Relaxed structures: Pnma Ca3SiO(100) on Fd-3m Ge(110)

1 cell of Ca3SiO(100) on 3 of Ge(110), with [001] along [1-1-2]; the film is strained by +4.5% and +4.2% in the plane and −1.5% along its normal. The learned potential PET-MAD placed the film on the substrate, for up to three pairs of terminations. DFT then relaxed up to 6 Å on each side of the interface, with the rest of the substrate held and the rest of the film rigid, and the same atoms of each slab alone.

The interface (42 Ca, 66 Ge, 6 H, 14 O and 14 Si atoms), relaxed in r2SCAN+rVV10:
142
Lattice="4.0008 5.658 0 -8.0016 5.658 0 0 0 60.48" pbc="T T F"
H 0.011 1.942 7.932
H -6 5.136 7.928
H -1.999 5.136 7.928
H 2.002 5.136 7.928
H -3.99 7.6 7.932
H 0.011 7.6 7.932
Ge -3.997 2.852 9.174
Ge 0.004 2.852 9.174
Ge -1.997 4.229 9.174
Ge 2.004 4.229 9.174
Ge -3.997 8.509 9.174
Ge -1.997 9.887 9.174
Ge 0.004 1.418 11.145
Ge -5.998 5.659 11.145
Ge -1.997 5.659 11.145
Ge 2.004 5.659 11.145
Ge -3.997 7.076 11.145
Ge 0.004 7.076 11.145
Ge -3.999 2.829 13.147
Ge 0.002 2.829 13.147
Ge -5.999 4.246 13.147
Ge -1.998 4.246 13.147
Ge 2.003 4.246 13.147
Ge -3.999 8.487 13.147
Ge 0 1.415 15.148
Ge -6.001 5.658 15.148
Ge -2 5.658 15.148
Ge 2 5.658 15.148
Ge -4.001 7.072 15.148
Ge 0 7.072 15.148
Ge -4.001 2.829 17.148
Ge 0 2.829 17.148
Ge -6.001 4.244 17.148
Ge -2 4.244 17.148
Ge 2 4.244 17.148
Ge -4.001 8.487 17.148
Ge 0 1.415 19.149
Ge -6.001 5.658 19.149
Ge -2 5.658 19.149
Ge 2 5.658 19.149
Ge -4.001 7.072 19.149
Ge 0 7.072 19.149
Ge -4.001 2.829 21.149
Ge 0 2.829 21.149
Ge -6.001 4.244 21.149
Ge -2 4.244 21.149
Ge 2 4.244 21.149
Ge -4.001 8.487 21.149
Ge 0 1.415 23.15
Ge -6.001 5.658 23.15
Ge -2 5.658 23.15
Ge 2 5.658 23.15
Ge -4.001 7.072 23.15
Ge 0 7.072 23.15
Ge -0.063 2.877 25.123
Ge 1.994 4.187 25.069
Ge -3.965 8.498 25.106
Ge -5.965 4.256 25.16
Ge 0.025 8.435 25.184
Ge -2.059 4.317 25.258
Ge -0.019 1.479 27.1
Ge 2.169 5.496 27.09
Ge -6.023 5.733 27.112
Ge 0.031 7.022 27.235
Ge -4.07 7.23 27.192
Ge -2.043 5.657 27.436
Ge -4.555 9.367 28.609
Ge -6.093 4.59 29.255
Ge -0.271 8.394 29.253
Ge -0.52 2.194 29.412
Ge -2.179 4.112 29.587
Ca 0.877 5.57 30.033
Ge 1.767 2.65 30.197
Ca -2.975 7.406 30.452
Ca -3.897 10.526 31.683
Si -1.895 4.973 31.934
O 1.848 6.203 31.986
O -2.116 8.935 32.113
Ca -0.102 7.668 32.205
Si -5.693 7.727 32.319
Ca -0.918 2.128 33.051
Ca -4.909 4.922 33.199
Ca 1.137 4.821 33.564
Ca -3.059 7.841 33.753
O -0.104 3.272 35.073
Ca -1.994 4.829 35.104
O -4.123 6.093 35.13
Ca -6.299 7.294 35.223
Si -0.154 7.469 35.215
Si -4.111 10.401 35.187
Ca -1.337 1.902 36.674
Ca -5.01 4.487 36.672
Ca 0.994 4.486 36.776
Ca -3.348 7.558 36.783
Si -2.147 4.663 38.337
O 1.854 6.075 38.358
Ca -0.307 7.253 38.356
Si -6.153 7.489 38.373
O -2.146 8.902 38.359
Ca -3.989 10.554 38.363
Ca -1.287 2.002 39.942
Ca -4.947 4.587 39.936
Ca 1.05 4.589 40.042
Ca -3.278 7.662 40.046
O -0.145 3.244 41.623
Ca -1.989 4.896 41.629
O -4.148 6.075 41.623
Ca -6.308 7.253 41.62
Si -0.15 7.489 41.603
Si -4.147 10.321 41.638
Ca -1.337 1.902 43.204
Ca -5.01 4.487 43.202
Ca 0.994 4.486 43.306
Ca -3.348 7.558 43.313
Si -2.147 4.663 44.868
O 1.854 6.075 44.888
Ca -0.307 7.253 44.886
Si -6.153 7.489 44.903
O -2.146 8.902 44.889
Ca -3.989 10.554 44.893
Ca -1.287 2.002 46.472
Ca -4.947 4.587 46.467
Ca 1.05 4.589 46.572
Ca -3.278 7.662 46.576
O -0.162 3.236 48.127
Ca -1.978 4.911 48.118
O -4.159 6.063 48.126
Ca -6.284 7.302 48.134
Si -0.181 7.45 48.06
Si -4.176 10.294 48.12
Ca -1.425 1.767 49.514
Ca -5.12 4.377 49.514
Ca 0.808 4.367 50.108
Ca -3.416 7.348 50.115
Si -2.273 4.499 51.236
Ca -4.078 10.426 51.191
O 1.903 6.222 51.342
Si -6.312 7.273 51.286
Ca -0.274 7.316 51.304
O -2.041 9.008 51.342
Ca -0.986 2.137 52.593
Ca -4.93 4.921 52.592

The strained slab of Pnma Ca3SiO(100) alone (42 Ca, 14 O and 14 Si atoms), relaxed in r2SCAN+rVV10:
70
Lattice="4.0008 5.658 0 -8.0016 5.658 0 0 0 35.84" pbc="T T F"
Ca 0.616 4.394 6.942
Ca -3.43 7.255 6.943
O 1.73 5.978 8.187
O -2.308 8.833 8.188
Ca -4.107 10.492 8.247
Si -2.039 4.93 8.257
Ca -0.242 7.473 8.315
Si -6.07 7.717 8.286
Ca -1.135 2.133 9.444
Ca -4.976 4.851 9.443
Ca 1.038 4.817 10.013
Ca -3.172 7.795 10.016
O -0.18 3.305 11.408
Ca -2.078 4.875 11.412
O -4.189 6.139 11.409
Ca -6.339 7.332 11.422
Si -0.168 7.573 11.405
Si -4.159 10.42 11.446
Ca -1.386 1.954 12.973
Ca -5.059 4.54 12.97
Ca 0.945 4.538 13.074
Ca -3.397 7.611 13.081
Si -2.196 4.716 14.636
O 1.805 6.128 14.656
Ca -0.356 7.306 14.655
Si -6.202 7.542 14.672
O -2.195 8.955 14.657
Ca -4.038 10.606 14.661
Ca -1.336 2.054 16.24
Ca -4.997 4.64 16.235
Ca 1.001 4.642 16.34
Ca -3.327 7.714 16.344
O -0.195 3.297 17.922
Ca -2.038 4.949 17.928
O -4.197 6.127 17.921
Ca -6.357 7.306 17.919
Si -0.199 7.542 17.901
Si -4.196 10.373 17.937
Ca -1.386 1.954 19.503
Ca -5.059 4.54 19.501
Ca 0.945 4.538 19.605
Ca -3.397 7.611 19.612
Si -2.196 4.716 21.166
O 1.805 6.128 21.186
Ca -0.356 7.306 21.185
Si -6.202 7.542 21.202
O -2.195 8.955 21.187
Ca -4.038 10.606 21.192
Ca -1.336 2.054 22.77
Ca -4.997 4.64 22.765
Ca 1.001 4.642 22.871
Ca -3.327 7.714 22.874
O -0.211 3.289 24.425
Ca -2.027 4.963 24.417
O -4.208 6.115 24.424
Ca -6.333 7.354 24.432
Si -0.231 7.503 24.358
Si -4.225 10.347 24.418
Ca -1.474 1.82 25.813
Ca -5.17 4.43 25.812
Ca 0.759 4.419 26.406
Ca -3.466 7.401 26.414
Si -2.323 4.551 27.534
Ca -4.127 10.478 27.489
O 1.853 6.274 27.641
Si -6.361 7.326 27.584
Ca -0.323 7.369 27.602
O -2.09 9.06 27.64
Ca -1.036 2.189 28.892
Ca -4.979 4.973 28.891

The interface (42 Ca, 66 Ge, 6 H, 14 O and 14 Si atoms), relaxed in r2SCAN+rVV10:
142
Lattice="4.0008 5.658 0 -8.0016 5.658 0 0 0 60.48" pbc="T T F"
H 0.011 1.942 7.861
H -6 5.136 7.858
H -1.999 5.136 7.858
H 2.002 5.136 7.858
H -3.99 7.6 7.861
H 0.011 7.6 7.861
Ge -3.997 2.852 9.103
Ge 0.004 2.852 9.103
Ge -1.997 4.229 9.103
Ge 2.004 4.229 9.103
Ge -3.997 8.509 9.103
Ge -1.997 9.887 9.103
Ge 0.004 1.418 11.074
Ge -5.998 5.659 11.075
Ge -1.997 5.659 11.075
Ge 2.004 5.659 11.075
Ge -3.997 7.076 11.074
Ge 0.004 7.076 11.074
Ge -3.999 2.829 13.077
Ge 0.002 2.829 13.077
Ge -5.999 4.246 13.077
Ge -1.998 4.246 13.077
Ge 2.003 4.246 13.077
Ge -3.999 8.487 13.077
Ge 0 1.415 15.078
Ge -6.001 5.658 15.078
Ge -2 5.658 15.078
Ge 2 5.658 15.078
Ge -4.001 7.072 15.078
Ge 0 7.072 15.078
Ge -4.001 2.829 17.078
Ge 0 2.829 17.078
Ge -6.001 4.244 17.078
Ge -2 4.244 17.078
Ge 2 4.244 17.078
Ge -4.001 8.487 17.078
Ge 0 1.415 19.079
Ge -6.001 5.658 19.079
Ge -2 5.658 19.079
Ge 2 5.658 19.079
Ge -4.001 7.072 19.079
Ge 0 7.072 19.079
Ge -4.001 2.829 21.079
Ge 0 2.829 21.079
Ge -6.001 4.244 21.079
Ge -2 4.244 21.079
Ge 2 4.244 21.079
Ge -4.001 8.487 21.079
Ge 0 1.415 23.079
Ge -6.001 5.658 23.079
Ge -2 5.658 23.079
Ge 2 5.658 23.079
Ge -4.001 7.072 23.079
Ge 0 7.072 23.079
Ge 1.988 4.209 25.02
Ge -3.975 8.517 25.023
Ge -0.057 2.876 25.059
Ge -5.965 4.26 25.089
Ge 0.024 8.437 25.111
Ge -2.054 4.313 25.185
Ge -6.037 5.734 27.043
Ge -0.019 1.501 27.056
Ge 2.175 5.502 27.062
Ge -4.058 7.218 27.078
Ge 0.018 7.03 27.158
Ge -2.036 5.641 27.361
Ge -4.587 9.303 28.567
Ge -6.178 4.493 29.138
Ge -0.359 8.414 29.173
Ge -0.517 2.198 29.381
Ge -2.195 4.066 29.537
Ca 0.8 5.754 30.006
Ca -3.983 6.522 30.082
Ge 1.664 2.927 30.269
Ca -3.85 10.571 31.596
Si -2.059 5.01 31.901
O 1.573 6.399 31.978
Ca -0.402 7.807 32.096
Si -5.908 7.726 32.332
O -2.204 9.229 32.268
Ca -1.173 2.195 33.104
Ca -5.002 4.979 33.409
Ca 0.959 4.91 33.479
Ca -3.227 7.929 33.664
O -0.235 3.434 35.12
Ca -2.068 5.012 35.149
O -4.215 6.263 35.197
Ca -6.43 7.496 35.233
Si -0.284 7.651 35.216
Si -4.264 10.549 35.211
Ca -1.458 2.08 36.697
Ca -5.121 4.681 36.699
Ca 0.883 4.67 36.808
Ca -3.461 7.74 36.801
Si -2.247 4.838 38.362
O 1.75 6.252 38.383
Ca -0.418 7.436 38.381
Si -6.249 7.661 38.398
O -2.249 9.08 38.383
Ca -4.081 10.723 38.388
Ca -1.385 2.172 39.961
Ca -5.043 4.761 39.967
Ca 0.957 4.771 40.071
Ca -3.382 7.827 40.067
O -0.249 3.422 41.648
O -4.252 6.252 41.648
Ca -6.42 7.436 41.645
Si -0.248 7.662 41.628
Ca -2.08 5.065 41.654
Si -4.248 10.496 41.663
Ca -1.458 2.08 43.227
Ca -5.121 4.681 43.229
Ca 0.883 4.67 43.338
Ca -3.461 7.74 43.331
Si -2.247 4.838 44.893
O 1.75 6.252 44.914
Ca -0.418 7.436 44.911
Si -6.249 7.661 44.928
O -2.249 9.08 44.913
Ca -4.081 10.723 44.918
Ca -1.385 2.172 46.492
Ca -5.043 4.761 46.497
Ca 0.957 4.771 46.601
Ca -3.382 7.827 46.597
O -0.242 3.422 48.138
O -4.243 6.251 48.137
Ca -6.417 7.425 48.146
Si -0.286 7.698 48.143
Ca -2.067 5.07 48.158
Si -4.275 10.507 48.174
Ca -1.49 2.008 49.566
Ca -3.384 7.853 49.624
Ca -5.032 4.807 50.007
Ca 0.828 4.604 50.085
Si -2.166 4.83 51.294
Ca -0.351 7.479 51.345
Si -6.23 7.562 51.297
O 1.953 6.484 51.419
O -2.425 8.775 51.443
Ca -4.097 10.629 51.36
Ca -0.926 2.451 52.605
Ca -3.576 7.165 52.634

The strained slab of Pnma Ca3SiO(100) alone (42 Ca, 14 O and 14 Si atoms), relaxed in r2SCAN+rVV10:
70
Lattice="4.0008 5.658 0 -8.0016 5.658 0 0 0 35.84" pbc="T T F"
Ca 0.575 4.581 6.937
Ca -3.471 7.441 6.936
O 1.69 6.165 8.182
O -2.348 9.019 8.181
Ca -4.147 10.679 8.24
Si -2.08 5.117 8.25
Ca -0.282 7.66 8.309
Si -6.11 7.904 8.28
Ca -1.175 2.322 9.436
Ca -5.017 5.037 9.438
Ca 0.999 5.005 10.009
Ca -3.212 7.98 10.006
O -0.22 3.492 11.403
Ca -2.116 5.061 11.406
O -4.229 6.327 11.401
Ca -6.382 7.522 11.415
Si -0.209 7.761 11.398
Si -4.197 10.606 11.44
Ca -1.437 2.138 12.964
Ca -5.099 4.739 12.966
Ca 0.904 4.728 13.075
Ca -3.44 7.798 13.068
Si -2.225 4.896 14.63
Ca -0.397 7.494 14.648
O 1.771 6.31 14.651
Si -6.227 7.719 14.665
O -2.228 9.138 14.65
Ca -4.059 10.781 14.655
Ca -1.363 2.23 16.229
Ca -5.021 4.819 16.234
Ca 0.979 4.829 16.338
Ca -3.361 7.885 16.334
O -0.227 3.48 17.915
Ca -2.058 5.123 17.921
O -4.23 6.31 17.915
Ca -6.398 7.494 17.912
Si -0.227 7.72 17.895
Si -4.226 10.554 17.93
Ca -1.437 2.138 19.494
Ca -5.099 4.739 19.496
Ca 0.904 4.728 19.605
Ca -3.44 7.798 19.598
Si -2.225 4.896 21.16
O 1.771 6.31 21.181
Ca -0.397 7.494 21.178
Si -6.227 7.719 21.196
O -2.228 9.138 21.18
Ca -4.059 10.781 21.185
Ca -1.363 2.23 22.759
Ca -5.021 4.819 22.764
Ca 0.979 4.829 22.868
Ca -3.361 7.885 22.864
O -0.221 3.48 24.405
Ca -2.045 5.128 24.426
O -4.221 6.309 24.404
Ca -6.395 7.483 24.413
Si -0.265 7.756 24.41
Si -4.254 10.565 24.441
Ca -1.469 2.066 25.833
Ca -3.363 7.911 25.891
Ca -5.01 4.865 26.274
Ca 0.85 4.662 26.352
Si -2.145 4.888 27.561
Ca -0.329 7.537 27.612
Si -6.208 7.62 27.564
Ca -4.075 10.687 27.628
O 1.974 6.542 27.687
O -2.403 8.833 27.711
Ca -0.905 2.509 28.872
Ca -3.555 7.223 28.901

The interface (42 Ca, 66 Ge, 6 H, 14 O and 14 Si atoms), relaxed in r2SCAN+rVV10:
142
Lattice="4.0008 5.658 0 -8.0016 5.658 0 0 0 60.48" pbc="T T F"
H 0.011 1.942 7.869
H -6 5.136 7.865
H -1.999 5.136 7.865
H 2.002 5.136 7.865
H -3.99 7.6 7.869
H 0.011 7.6 7.869
Ge -3.997 2.852 9.11
Ge 0.004 2.852 9.11
Ge -1.997 4.229 9.11
Ge 2.004 4.229 9.11
Ge -3.997 8.509 9.11
Ge -1.997 9.887 9.11
Ge 0.004 1.418 11.081
Ge -5.998 5.659 11.082
Ge -1.997 5.659 11.082
Ge 2.004 5.659 11.082
Ge -3.997 7.076 11.081
Ge 0.004 7.076 11.081
Ge -3.999 2.829 13.084
Ge 0.002 2.829 13.084
Ge -5.999 4.246 13.084
Ge -1.998 4.246 13.084
Ge 2.003 4.246 13.084
Ge -3.999 8.487 13.084
Ge 0 1.415 15.085
Ge -6.001 5.658 15.085
Ge -2 5.658 15.085
Ge 2 5.658 15.085
Ge -4.001 7.072 15.085
Ge 0 7.072 15.085
Ge -4.001 2.829 17.085
Ge 0 2.829 17.085
Ge -6.001 4.244 17.085
Ge -2 4.244 17.085
Ge 2 4.244 17.085
Ge -4.001 8.487 17.085
Ge 0 1.415 19.086
Ge -6.001 5.658 19.086
Ge -2 5.658 19.086
Ge 2 5.658 19.086
Ge -4.001 7.072 19.086
Ge 0 7.072 19.086
Ge -4.001 2.829 21.086
Ge 0 2.829 21.086
Ge -6.001 4.244 21.086
Ge -2 4.244 21.086
Ge 2 4.244 21.086
Ge -4.001 8.487 21.086
Ge 0 1.415 23.086
Ge -6.001 5.658 23.086
Ge -2 5.658 23.086
Ge 2 5.658 23.086
Ge -4.001 7.072 23.086
Ge 0 7.072 23.086
Ge 0.008 2.826 25.074
Ge -2.005 4.221 25.073
Ge 2.009 4.25 25.142
Ge -4.007 8.486 25.132
Ge -0.006 8.469 25.068
Ge -2.002 9.899 25.061
Ge -0.021 1.393 27.033
Ge -5.983 5.671 27.023
Ge -2.063 5.793 26.996
Ge 0.06 7.001 27.01
Ge 2.043 5.563 27.256
Ge -4.051 7.204 27.252
Ge -2.033 3.807 28.342
Ge -5.811 4.327 29.017
Ge 0.008 8.372 29.049
Ge -0.02 2.813 29.093
Ge 2.009 4.276 29.528
Ge -3.69 8.534 29.486
Ca -0.894 5.892 30.145
Ca -6.003 6.891 30.267
Ca -1.05 1.737 31.712
Si -3.239 7.288 31.674
Ca -4.782 4.137 31.805
Si 1.135 4.569 31.908
O -7.076 6.105 31.989
O -2.853 3.086 32.176
Ca -4.044 10.161 33.178
Ca -1.907 4.616 33.363
Ca -5.939 7.2 33.503
Ca 0.389 7.296 33.586
Ca 1.024 4.317 35.147
Si -4.895 4.497 35.067
O -0.87 5.949 35.068
Ca -2.756 7.6 35.092
O -4.893 8.758 35.081
Si -0.847 1.758 35.158
Ca -2.062 4.619 36.646
Ca -5.735 7.205 36.645
Ca 0.269 7.203 36.748
Ca -4.073 10.276 36.755
Ca -0.713 1.956 38.335
O -2.872 3.135 38.33
Ca -5.033 4.313 38.329
Si 1.124 4.549 38.346
O -6.872 5.962 38.331
Si -2.872 7.381 38.31
Ca -2.012 4.72 39.914
Ca -5.672 7.305 39.909
Ca 0.325 7.307 40.015
Ca -4.003 10.38 40.018
Si -0.871 1.722 41.611
Ca 0.969 4.313 41.593
Si -4.876 4.549 41.575
O -0.871 5.962 41.596
Ca -2.714 7.614 41.602
O -4.873 8.792 41.595
Ca -2.062 4.619 43.177
Ca -5.735 7.205 43.175
Ca 0.269 7.203 43.278
Ca -4.073 10.276 43.286
Si -2.872 7.381 44.84
Ca -0.713 1.956 44.866
O -2.872 3.135 44.861
Ca -5.033 4.313 44.859
Si 1.124 4.549 44.876
O -6.872 5.962 44.861
Ca -2.012 4.72 46.445
Ca -5.672 7.305 46.439
Ca 0.325 7.307 46.545
Ca -4.003 10.38 46.548
Si -0.844 1.768 48.081
Ca 0.949 4.299 48.079
Si -4.854 4.589 48.086
O -0.861 5.988 48.097
Ca -2.733 7.584 48.117
O -4.863 8.818 48.096
Ca 0.395 7.385 49.555
Ca -3.962 10.461 49.558
Ca -1.874 4.803 50.016
Ca -5.642 7.46 50.011
Ca -4.967 4.424 51.182
Si 1.213 4.688 51.206
Ca -0.742 1.913 51.332
O -2.958 2.966 51.347
O -7.018 5.836 51.348
Si -2.741 7.581 51.252
Ca -0.074 7.049 52.592
Ca -4.133 9.917 52.594

The strained slab of Pnma Ca3SiO(100) alone (42 Ca, 14 O and 14 Si atoms), relaxed in r2SCAN+rVV10:
70
Lattice="4.0008 5.658 0 -8.0016 5.658 0 0 0 35.84" pbc="T T F"
Ca -1.674 4.883 6.913
Ca -5.631 7.681 6.913
O -2.801 3.285 8.147
O -6.763 6.086 8.147
Si 0.969 4.33 8.25
Ca -4.998 4.379 8.182
Ca -0.835 1.78 8.281
Si -2.995 7.213 8.27
Ca 0.088 7.136 9.496
Ca -4.093 10.095 9.498
Ca -2.125 4.471 9.945
Ca -5.868 7.12 9.944
Si -0.931 1.641 11.395
Ca 0.982 4.343 11.398
Si -4.936 4.465 11.402
O -0.914 5.912 11.406
Ca -2.745 7.566 11.426
O -4.912 8.738 11.408
Ca -2.088 4.593 12.969
Ca -5.761 7.179 12.966
Ca 0.243 7.178 13.07
Ca -4.099 10.25 13.077
Si -2.898 7.355 14.632
Ca -0.739 1.93 14.657
O -2.898 3.109 14.652
Ca -5.059 4.287 14.651
Si 1.098 4.523 14.668
O -6.898 5.936 14.653
Ca -2.038 4.694 16.236
Ca -5.698 7.279 16.231
Ca 0.299 7.281 16.337
Ca -4.029 10.354 16.34
Si -0.897 1.697 17.933
Ca 0.943 4.287 17.915
Si -4.902 4.523 17.897
O -0.897 5.936 17.918
Ca -2.74 7.588 17.924
O -4.899 8.767 17.917
Ca -2.088 4.593 19.499
Ca -5.761 7.179 19.497
Ca 0.243 7.178 19.601
Ca -4.099 10.25 19.608
Ca -0.739 1.93 21.188
O -2.898 3.109 21.183
Ca -5.059 4.287 21.181
Si 1.098 4.523 21.198
O -6.898 5.936 21.183
Si -2.898 7.355 21.162
Ca -2.038 4.694 22.767
Ca -5.698 7.279 22.761
Ca 0.299 7.281 22.867
Ca -4.029 10.354 22.87
Si -0.87 1.743 24.403
Ca 0.923 4.273 24.401
Si -4.88 4.563 24.408
O -0.887 5.962 24.419
Ca -2.76 7.559 24.439
O -4.889 8.792 24.418
Ca 0.369 7.36 25.877
Ca -3.988 10.435 25.881
Ca -1.9 4.777 26.338
Ca -5.668 7.434 26.333
Ca -4.993 4.398 27.504
Si 1.187 4.662 27.529
Si -2.767 7.555 27.574
Ca -0.768 1.887 27.654
O -2.985 2.94 27.669
O -7.044 5.81 27.671
Ca -0.1 7.023 28.915
Ca -4.159 9.891 28.916
